Relaxed crystal structures

MgCoGa5 (P4/mmm), relaxed in r2SCAN:
{"group": "P4/mmm", "cell": {"a": 4.149, "c": 6.488}, "sites": [["Mg", "1a", 0, 0, 0], ["Co", "1b", 0, 0, 0.5], ["Ga", "1c", 0.5, 0.5, 0], ["Ga", "4i", 0, 0.5, 0.3012]]}

CoZn2Ga2 (Pn-3m), relaxed in r2SCAN:
{"group": "Pn-3m", "origin": 1, "cell": {"a": 5.45}, "sites": [["Co", "2a", 0, 0, 0], ["Ga", "4b", 0.25, 0.25, 0.25], ["Zn", "4c", 0.75, 0.75, 0.75]]}

CoAu2Ga6 (I4/mmm), relaxed in r2SCAN:
{"group": "I4/mmm", "cell": {"a": 4.035, "c": 19.164}, "sites": [["Co", "2a", 0, 0, 0], ["Au", "4e", 0, 0, 0.3383], ["Ga", "8g", 0, 0.5, 0.0701], ["Ga", "4d", 0, 0.5, 0.25]]}

CoAuGa3 (P4/nmm), relaxed in r2SCAN:
{"group": "P4/nmm", "origin": 1, "cell": {"a": 4.122, "c": 9.335}, "sites": [["Co", "2c", 0, 0.5, 0.0114], ["Au", "2c", 0, 0.5, 0.328], ["Ga", "2b", 0, 0, 0.5], ["Ga", "4f", 0, 0, 0.1486]]}

CoCu2Ga6 (I4/mmm), relaxed in r2SCAN:
{"group": "I4/mmm", "cell": {"a": 4.012, "c": 17.218}, "sites": [["Co", "2a", 0, 0, 0], ["Cu", "4e", 0, 0, 0.3334], ["Ga", "8g", 0, 0.5, 0.0792], ["Ga", "4d", 0, 0.5, 0.25]]}

CoAu2Ga6 (Immm), relaxed in r2SCAN:
{"group": "Immm", "cell": {"a": 4.084, "b": 12.192, "c": 6.249}, "sites": [["Co", "2a", 0, 0, 0], ["Au", "4g", 0, 0.3386, 0], ["Ga", "4j", 0.5, 0, 0.2098], ["Ga", "8l", 0, 0.1558, 0.2308]]}

CoCu2Ga6 (Immm), relaxed in r2SCAN:
{"group": "Immm", "cell": {"a": 4.029, "b": 11.96, "c": 5.758}, "sites": [["Co", "2a", 0, 0, 0], ["Cu", "4g", 0, 0.3335, 0], ["Ga", "4j", 0.5, 0, 0.2338], ["Ga", "8l", 0, 0.1624, 0.2468]]}
